Relaxed structures: I-42d CuPN2(100) on C2/m Ga4GeO8(20-1)

2 cells of CuPN2(100) on 3 of Ga4GeO8(20-1), with [01-1] along [132]; the film is strained by +1.4% and +0.7% in the plane and −0.9% along its normal. The learned potential PET-MAD placed the film on the substrate, for up to three pairs of terminations. DFT then relaxed up to 6 Å on each side of the interface, with the rest of the substrate held and the rest of the film rigid, and the same atoms of each slab alone.

The interface (32 Cu, 36 Ga, 9 Ge, 64 N, 72 O and 32 P atoms), relaxed in r2SCAN+rVV10:
245
Lattice="-4.5107 -7.7177 0 4.5107 -7.7177 0 0 0 51.2" pbc="T T F"
O -0.001 -14.334 6.726
O -1.504 -6.616 6.726
O 1.503 -6.616 6.726
Ga -3.007 -6.803 7.604
Ga 0 -6.804 7.604
Ga 3.007 -6.804 7.604
O -3.01 -8.342 8.755
O -0.003 -8.342 8.755
O 3.004 -8.342 8.755
O -3.008 -5.354 8.959
O 0 -5.354 8.959
O 3.007 -5.354 8.959
O -1.505 -10.583 9.08
O 1.502 -10.583 9.08
O -0.002 -2.865 9.08
Ga -0.002 -11.781 9.181
Ga -1.506 -4.063 9.181
Ga 1.501 -4.063 9.181
Ge -1.506 -8.848 9.817
Ge 1.501 -8.848 9.817
Ge -0.003 -1.131 9.817
O -0.002 -14.899 10.642
O -1.505 -7.181 10.642
O 1.502 -7.181 10.642
Ga -3.009 -6.054 10.903
Ga -0.002 -6.055 10.903
Ga 3.005 -6.055 10.903
O 0 -12.323 11.048
O -3.009 -9.399 10.98
O -0.002 -9.399 10.98
O 3.005 -9.399 10.98
O -1.503 -4.606 11.048
O 1.504 -4.606 11.048
Ga 0 -10.81 12.156
Ga -1.504 -3.092 12.156
Ga 1.504 -3.092 12.156
O -3.007 -6.182 12.845
O 0 -6.182 12.845
O 3.007 -6.182 12.845
O -1.504 -10.862 13.177
O 1.504 -10.862 13.177
O 0 -3.144 13.177
Ga 0 -13.988 13.871
Ga -1.504 -6.27 13.871
Ga 1.504 -6.27 13.871
O -1.504 -7.814 14.881
O 1.504 -7.814 14.881
O 0 -0.096 14.881
O 0 -12.497 15.008
O -1.504 -4.779 15.008
O 1.504 -4.779 15.008
Ga -1.504 -11.126 15.103
Ga 1.504 -11.126 15.103
Ga 0 -3.408 15.103
O -3.007 -9.976 15.422
O 0 -9.976 15.422
O 3.007 -9.976 15.422
Ge -3.007 -8.254 16.045
Ge 0 -8.254 16.045
Ge 3.007 -8.254 16.045
O -3.007 -6.532 16.668
O 0 -6.532 16.668
O 3.007 -6.532 16.668
Ga 0 -13.1 16.987
Ga -1.504 -5.382 16.987
Ga 1.504 -5.382 16.987
O -1.504 -11.728 17.082
O 1.504 -11.728 17.082
O 0 -4.011 17.082
O -1.504 -8.694 17.209
O 1.504 -8.694 17.209
O 0 -0.976 17.209
Ga -1.504 -10.237 18.219
Ga 1.504 -10.237 18.219
Ga 0 -2.52 18.219
O 0 -13.363 18.913
O -1.504 -5.646 18.913
O 1.504 -5.646 18.913
O 0 -10.326 19.245
O -1.504 -2.608 19.245
O 1.504 -2.608 19.245
Ga -3.006 -5.723 19.929
Ga -0.001 -5.718 19.928
Ga 3.007 -5.738 19.921
O -1.51 -11.947 21.05
O 1.515 -11.941 21.073
O -3.011 -7.165 21.072
O -0.004 -7.162 21.062
O 3.004 -7.168 21.075
O -0.014 -4.22 21.076
Ga -0.002 -10.512 21.162
Ga -1.507 -2.792 21.176
Ga 1.497 -2.79 21.169
O -1.507 -9.386 21.465
O 1.501 -9.385 21.472
O -0.006 -1.666 21.47
Ge -0.004 -15.413 22.24
Ge -1.511 -7.684 22.218
Ge 1.499 -7.689 22.227
Ga -1.51 -12.505 22.923
O -0.004 -13.683 22.963
Ga 1.503 -12.495 22.968
O -1.508 -5.959 22.965
O 1.498 -5.965 22.96
Ga -0.006 -4.774 22.968
O -0.004 -11.199 23.119
O 1.496 -3.476 23.14
O -1.509 -3.463 23.216
O -3.008 -8.189 23.312
O -0.015 -8.171 23.294
O 3.003 -8.185 23.318
Ga -0.054 -9.731 24.328
Ga -2.972 -9.739 24.387
Ga 2.989 -9.69 24.448
O -1.492 -9.933 25.33
O 1.439 -9.744 25.311
O 0.014 -2.088 25.339
P 0.657 -12.634 26.85
P 0.646 -4.947 26.845
Cu 0.721 -9.405 27.095
Cu 0.67 -1.505 27.065
N -0.631 -13.398 27.405
N -0.631 -5.729 27.411
Cu 0.716 -6.974 27.859
N 1.394 -11.667 28.002
N -2.576 -8.264 28.016
N 2.008 -8.257 27.968
Cu -3.817 -6.909 27.953
N 1.378 -3.965 27.978
N -0.551 -9.967 28.476
N -0.565 -2.267 28.473
Cu -1.748 -5.381 28.881
Cu 2.74 -5.368 28.862
P -1.735 -9.026 29.119
P 2.781 -9.026 29.112
P 0.575 -10.908 29.185
P 0.569 -3.197 29.157
N -2.797 -10.016 29.997
N 1.715 -10.001 30.012
N -0.199 -11.946 30.214
N -0.954 -8.018 30.183
N 3.564 -8.018 30.181
N -0.195 -4.237 30.202
N -2.761 -6.057 30.558
N 1.754 -6.058 30.554
P 0.587 -12.891 31.288
Cu -1.663 -10.997 31.323
Cu 0.545 -8.889 31.251
P -1.674 -7.059 31.271
P 2.839 -7.06 31.269
P 0.591 -5.175 31.283
Cu -1.653 -3.286 31.315
Cu 0.545 -1.186 31.252
N -0.528 -13.846 32.051
N -0.526 -6.128 32.05
N 1.311 -11.882 32.398
N -2.423 -8.029 32.398
N 2.088 -8.029 32.398
N 1.311 -4.164 32.398
N -0.556 -9.956 32.774
N -0.556 -2.239 32.774
P 0.572 -10.914 33.503
P -1.682 -8.999 33.502
P 2.829 -8.999 33.502
Cu -3.934 -7.075 33.502
Cu 0.577 -7.075 33.502
Cu -1.681 -5.117 33.501
Cu 2.829 -5.117 33.501
P 0.572 -3.197 33.503
N -2.812 -9.955 34.229
N 1.699 -9.955 34.229
N -0.168 -11.888 34.603
N -0.944 -8.023 34.602
N 3.566 -8.023 34.602
N -0.168 -4.17 34.603
N -2.811 -6.097 34.979
N 1.7 -6.097 34.979
P 0.573 -12.858 35.707
Cu -1.679 -10.934 35.706
Cu 0.574 -8.976 35.705
P -1.683 -7.056 35.707
P 2.827 -7.056 35.707
P 0.573 -5.14 35.707
Cu -1.678 -3.217 35.706
Cu 0.574 -1.258 35.705
N -0.556 -13.814 36.434
N -0.556 -6.097 36.434
N 1.311 -11.882 36.807
N -2.423 -8.029 36.808
N 2.088 -8.029 36.808
N 1.311 -4.164 36.807
N -0.556 -9.956 37.184
N -0.556 -2.239 37.184
P 0.572 -10.914 37.912
P -1.682 -8.999 37.912
P 2.829 -8.999 37.912
Cu -3.934 -7.075 37.911
Cu 0.577 -7.075 37.911
Cu -1.681 -5.117 37.91
Cu 2.829 -5.117 37.91
P 0.572 -3.197 37.912
N -2.812 -9.955 38.639
N 1.699 -9.955 38.639
N -0.168 -11.888 39.013
N -0.944 -8.023 39.012
N 3.566 -8.023 39.012
N -0.168 -4.17 39.013
N -2.787 -6.062 39.341
N 1.724 -6.062 39.341
P 0.587 -12.851 40.148
Cu -1.712 -11.02 40.137
Cu 0.59 -8.917 40.088
P -1.674 -7.011 40.115
P 2.837 -7.011 40.115
P 0.587 -5.133 40.148
Cu -1.712 -3.302 40.137
Cu 0.59 -1.2 40.088
N -0.51 -13.849 40.839
N -0.51 -6.132 40.839
N 1.307 -11.893 41.221
N -2.469 -7.957 41.169
N 2.042 -7.957 41.169
N 1.307 -4.176 41.221
N -0.559 -9.933 41.382
N -0.559 -2.216 41.382
P -1.696 -9.006 42.194
P 2.815 -9.006 42.194
P 0.523 -10.898 42.308
P 0.523 -3.181 42.308
Cu 0.453 -14.564 42.522
Cu 0.453 -6.846 42.522
N -2.848 -9.886 42.915
N 1.663 -9.886 42.915
N -0.857 -8.269 43.374
N 3.654 -8.269 43.374
N -0.174 -11.669 43.497
Cu -1.504 -5.218 43.52
Cu 3.007 -5.218 43.52
N -0.173 -3.951 43.497
N -2.839 -6.497 43.898
N 1.671 -6.497 43.898
Cu -1.526 -10.565 44.179
Cu -1.526 -2.847 44.179
P -1.607 -7.277 44.514
P 2.903 -7.277 44.514

The strained slab of I-42d CuPN2(100) alone (32 Cu, 64 N and 32 P atoms), relaxed in r2SCAN+rVV10:
128
Lattice="-4.5107 -7.7177 0 4.5107 -7.7177 0 0 0 32" pbc="T T F"
P 1.044 -12.662 7.182
P 1.029 -5.429 7.497
Cu 2.846 -6.899 7.617
N -0.254 -13.479 7.712
Cu -0.132 -8.269 7.864
Cu -3.464 -7.124 8.023
N -0.235 -6.295 8.042
N -2.15 -8.366 8.127
N 1.54 -11.678 8.41
N 1.847 -8.262 8.364
N 1.347 -4.074 8.362
N -0.475 -10.006 8.824
N -0.567 -2.22 8.79
Cu -1.639 -5.327 8.933
Cu -1.461 -12.655 9.126
P 2.79 -9.043 9.449
P 0.515 -3.166 9.442
P 0.684 -10.903 9.533
P -1.706 -9.109 9.462
Cu 0.693 -7.032 9.664
N -2.833 -9.986 10.282
N 1.75 -9.994 10.392
N 3.545 -8.001 10.524
N -0.154 -11.93 10.554
N -0.947 -8.066 10.59
N -0.199 -4.203 10.553
N -2.761 -6.082 10.921
N 1.75 -6.044 10.974
P 0.612 -12.903 11.643
P -1.686 -7.054 11.646
P 2.855 -7.063 11.642
Cu 0.539 -1.158 11.597
Cu -1.663 -10.982 11.66
Cu 0.559 -8.926 11.666
P 0.567 -5.136 11.656
Cu -1.628 -3.309 11.697
N -0.529 -13.83 12.414
N -0.538 -6.116 12.419
N 1.31 -11.881 12.768
N -2.424 -8.028 12.769
N 2.087 -8.028 12.769
N 1.31 -4.163 12.768
N -0.557 -9.955 13.145
N -0.557 -2.237 13.145
P 0.571 -10.913 13.873
P -1.683 -8.998 13.873
P 2.827 -8.998 13.873
Cu -3.935 -7.074 13.873
Cu 0.576 -7.074 13.873
Cu -1.683 -5.116 13.871
Cu 2.828 -5.116 13.871
P 0.571 -3.196 13.873
N -2.813 -9.954 14.6
N 1.698 -9.954 14.6
N -0.169 -11.887 14.974
N -0.945 -8.022 14.973
N 3.565 -8.022 14.973
N -0.169 -4.169 14.974
N -2.812 -6.096 15.35
N 1.699 -6.096 15.35
P 0.572 -12.857 16.078
Cu -1.68 -10.933 16.077
Cu 0.573 -8.975 16.076
P -1.685 -7.054 16.078
P 2.826 -7.054 16.078
P 0.572 -5.139 16.078
Cu -1.68 -3.216 16.077
Cu 0.573 -1.258 16.076
N -0.557 -13.813 16.805
N -0.558 -6.096 16.805
N 1.31 -11.881 17.178
N -2.424 -8.028 17.179
N 2.087 -8.028 17.179
N 1.31 -4.163 17.178
N -0.557 -9.955 17.555
N -0.557 -2.237 17.555
P 0.571 -10.913 18.283
P -1.683 -8.998 18.282
P 2.827 -8.998 18.282
Cu -3.935 -7.074 18.282
Cu 0.576 -7.074 18.282
Cu -1.683 -5.116 18.281
Cu 2.828 -5.116 18.281
P 0.571 -3.196 18.283
N -2.813 -9.954 19.009
N 1.698 -9.954 19.009
N -0.169 -11.887 19.383
N -0.945 -8.022 19.383
N 3.565 -8.022 19.383
N -0.169 -4.169 19.383
N -2.788 -6.061 19.712
N 1.723 -6.061 19.712
P 0.586 -12.85 20.519
Cu -1.713 -11.019 20.508
Cu 0.588 -8.916 20.459
P -1.675 -7.01 20.485
P 2.836 -7.01 20.485
P 0.586 -5.132 20.519
Cu -1.713 -3.301 20.508
Cu 0.588 -1.198 20.459
N -0.511 -13.848 21.209
N -0.511 -6.13 21.209
N -2.47 -7.955 21.54
N 2.041 -7.955 21.54
N 1.306 -11.893 21.591
N 1.306 -4.175 21.591
N -0.56 -9.932 21.752
N -0.56 -2.215 21.752
P -1.697 -9.005 22.564
P 2.814 -9.005 22.564
P 0.522 -10.897 22.678
P 0.522 -3.18 22.678
Cu 0.452 -14.563 22.893
Cu 0.452 -6.845 22.893
N -2.849 -9.885 23.286
N 1.661 -9.885 23.286
N -0.858 -8.268 23.745
N 3.653 -8.268 23.745
N -0.175 -11.668 23.868
Cu -1.505 -5.217 23.891
Cu 3.006 -5.217 23.891
N -0.175 -3.95 23.868
N -2.84 -6.495 24.269
N 1.67 -6.496 24.269
Cu -1.527 -10.564 24.55
Cu -1.527 -2.846 24.55
P -1.608 -7.276 24.885
P 2.902 -7.276 24.885
